Relaxed structures from a DFT study of the etch step (*O)3Si(CH3) + HF(g) → (*O)3SiF + CH4(g) (HF replacing CH3) on amorphous SiO2 with 4.1 Si-CH3 per nm²

They can include metastable forms, forms that only their symmetry keeps from distorting, and reference structures, such as a clean host or a free molecule. Many lattices were held, and may come from another functional. Learned potentials proposed many of the starting structures, and made any amorphous part.

A slab (5 C, 1 F, 21 H, 54 O and 29 Si atoms), relaxed in r2SCAN+rVV10 with the first 34 atoms held:
110
Lattice="12.0481 0 0 -0.1842 12.0409 0 0 0 25" pbc="T T F"
H 6.495 8.504 6
H 1.397 2.37 6.221
H 5.891 4.253 6.189
H 11.44 11.547 6.235
O 0.269 11.591 6.618
O 0.771 2.226 6.933
O 8.161 3.645 7.092
H 10.633 4.226 7.212
Si 6.606 3.958 7.436
Si 6.571 8.685 7.449
Si 0.771 0.764 7.654
O 7.192 10.182 7.744
H 2.94 4.14 7.884
Si 9.444 3.98 8.027
O 5.941 2.668 8.148
O 7.549 7.546 8.092
O 5.076 8.57 8.086
O 2.237 0.405 8.21
O 6.488 5.182 8.481
O 9.145 0.083 8.704
O 11.695 0.874 8.784
O 9.067 5.368 8.81
O 3.884 10.753 8.875
O 9.703 2.679 8.951
Si 7.654 6.183 8.968
Si 7.948 10.878 9.001
Si 3.326 0.06 9.347
Si 10.2 1.178 9.301
Si 4.285 9.267 9.312
O 8.806 9.659 9.647
O 2.968 8.441 9.835
O 6.863 11.426 10.101
O 5.329 9.28 10.562
O 2.308 11.819 10.685
Si 3.002 4.309 9.335
O 2.992 5.902 9.486
O 4.469 1.165 9.659
Si 5.353 2.519 9.66
O 4.371 3.748 9.988
O 1.787 3.626 10.167
O 7.332 6.448 10.53
Si 2.845 7.034 10.6
O 6.525 2.62 10.791
O 10.347 1.091 10.9
Si 9.213 9.48 11.208
O 1.415 6.817 11.339
O 10.689 10.051 11.443
O 11.718 3.288 11.574
O 4.138 7.038 11.596
Si 1.289 3.346 11.686
O 9.045 7.967 11.716
Si 7.107 11.462 11.714
O 9.031 3.153 11.802
Si 10.456 2.344 11.924
Si 4.987 8.4 11.921
O 7.961 0.841 12.036
Si 7.593 2.404 11.985
Si 7.708 7.077 11.97
Si 2.021 0.323 12.128
O 8.181 10.339 12.099
O 1.974 1.957 12.215
O 0.332 11.863 12.346
O 6.428 7.955 12.512
O 1.669 4.599 12.679
Si 11.457 10.613 12.747
Si 1.17 6.157 12.811
O 5.894 11.291 12.77
O 4.001 9.269 12.865
O 8.063 5.98 13.079
O 0.339 9.369 13.19
O 2.785 11.667 13.246
O 10.75 1.785 13.399
O 7.049 2.709 13.492
O 11.723 6.19 13.452
O 1.955 7.209 13.795
Si 3.384 10.32 13.939
O 10.417 11.203 13.864
H 8.929 3.466 14.219
H 10.438 4.279 14.3
Si 1.162 8.553 14.325
Si 5.989 11.227 14.435
Si 10.344 0.666 14.497
Si 8.565 5.823 14.639
H 7.078 9.094 14.701
H 8.301 10.355 14.746
O 8.774 0.978 14.826
Si 7.38 1.802 14.818
C 9.46 4.218 14.779
O 2.272 9.582 14.864
O 6.23 0.708 14.995
Si 11.316 6.645 15.009
O 9.723 6.951 14.995
O 4.55 10.714 14.959
C 7.292 10.103 15.063
O 0.056 8.043 15.381
H 6.332 5.319 15.496
H 6.687 7.044 15.656
H 0.372 0.746 15.775
H 9.586 3.888 15.811
C 7.112 6.041 15.75
H 11.976 4.394 15.882
C 11.356 0.84 16.015
F 7.307 2.766 16.064
H 7.252 10.088 16.157
C 11.932 5.418 16.253
H 11.2 1.812 16.49
H 0.893 5.715 16.552
H 11.111 0.062 16.742
H 7.387 5.885 16.797
H 11.311 5.426 17.154
